Relaxed structures: P63/mmc WS2(0001) on R-3m GeSb2Te4(0001)

7 cells of WS2(0001) on 4 of GeSb2Te4(0001), with [1-540] along [1-210]; the film is strained by +1.7% and +1.7% in the plane and −0.3% along its normal. The learned potential PET-MAD placed the film on the substrate, for up to three pairs of terminations. DFT then relaxed up to 6 Å on each side of the interface, with the rest of the substrate held and the rest of the film rigid, and the same atoms of each slab alone.

The strained slab of P63/mmc WS2(0001) alone (56 S and 28 W atoms), relaxed in r2SCAN+rVV10:
84
Lattice="8.5197 0 0 -4.2598 7.3783 0 0 0 35.84" pbc="T T F"
S 1.568 0.749 7.128
S 4.611 1.803 7.128
S -0.866 2.857 7.129
S 2.176 3.911 7.129
S 5.219 4.965 7.129
S -0.258 6.019 7.128
S 2.785 7.073 7.129
W 3.393 0.398 8.677
W 6.436 1.452 8.677
W 0.959 2.505 8.677
W 4.002 3.56 8.677
W -1.475 4.614 8.677
W 1.567 5.668 8.677
W 4.61 6.722 8.677
S 1.567 0.75 10.225
S 4.609 1.804 10.225
S -0.867 2.858 10.224
S 2.175 3.912 10.225
S 5.218 4.966 10.224
S -0.259 6.02 10.224
S 2.784 7.074 10.225
S 3.393 0.393 13.274
S 6.436 1.448 13.274
S 0.959 2.502 13.274
S 4.002 3.555 13.274
S -1.475 4.61 13.274
S 1.568 5.664 13.274
S 4.611 6.718 13.274
W 1.568 0.746 14.821
W 4.611 1.8 14.821
W -0.866 2.854 14.821
W 2.176 3.908 14.821
W 5.219 4.962 14.821
W -0.258 6.016 14.821
W 2.785 7.07 14.821
S 3.393 0.394 16.368
S 6.436 1.448 16.368
S 0.959 2.502 16.368
S 4.002 3.556 16.368
S -1.475 4.61 16.368
S 1.568 5.664 16.368
S 4.61 6.718 16.368
S 1.578 0.733 19.467
S 4.621 1.787 19.467
S -0.856 2.841 19.467
S 2.187 3.895 19.467
S 5.23 4.949 19.467
S -0.247 6.003 19.467
S 2.795 7.057 19.467
W 3.405 0.382 21.015
W 6.447 1.436 21.015
W 0.97 2.49 21.015
W 4.013 3.544 21.015
W -1.464 4.598 21.015
W 1.579 5.652 21.015
W 4.622 6.706 21.015
S 1.579 0.733 22.563
S 4.621 1.787 22.563
S -0.856 2.841 22.563
S 2.187 3.895 22.563
S 5.23 4.949 22.563
S -0.247 6.003 22.563
S 2.796 7.057 22.563
S 3.407 0.382 25.616
S 6.449 1.436 25.616
S 0.972 2.49 25.616
S 4.015 3.544 25.616
S -1.462 4.598 25.616
S 1.581 5.652 25.616
S 4.624 6.706 25.616
W 1.58 0.732 27.164
W 4.622 1.786 27.164
W -0.855 2.84 27.164
W 2.188 3.894 27.164
W 5.231 4.948 27.164
W -0.246 6.002 27.164
W 2.797 7.056 27.164
S 3.407 0.381 28.712
S 6.45 1.435 28.712
S 0.973 2.489 28.712
S 4.016 3.543 28.712
S -1.461 4.597 28.712
S 1.581 5.651 28.712
S 4.624 6.705 28.712
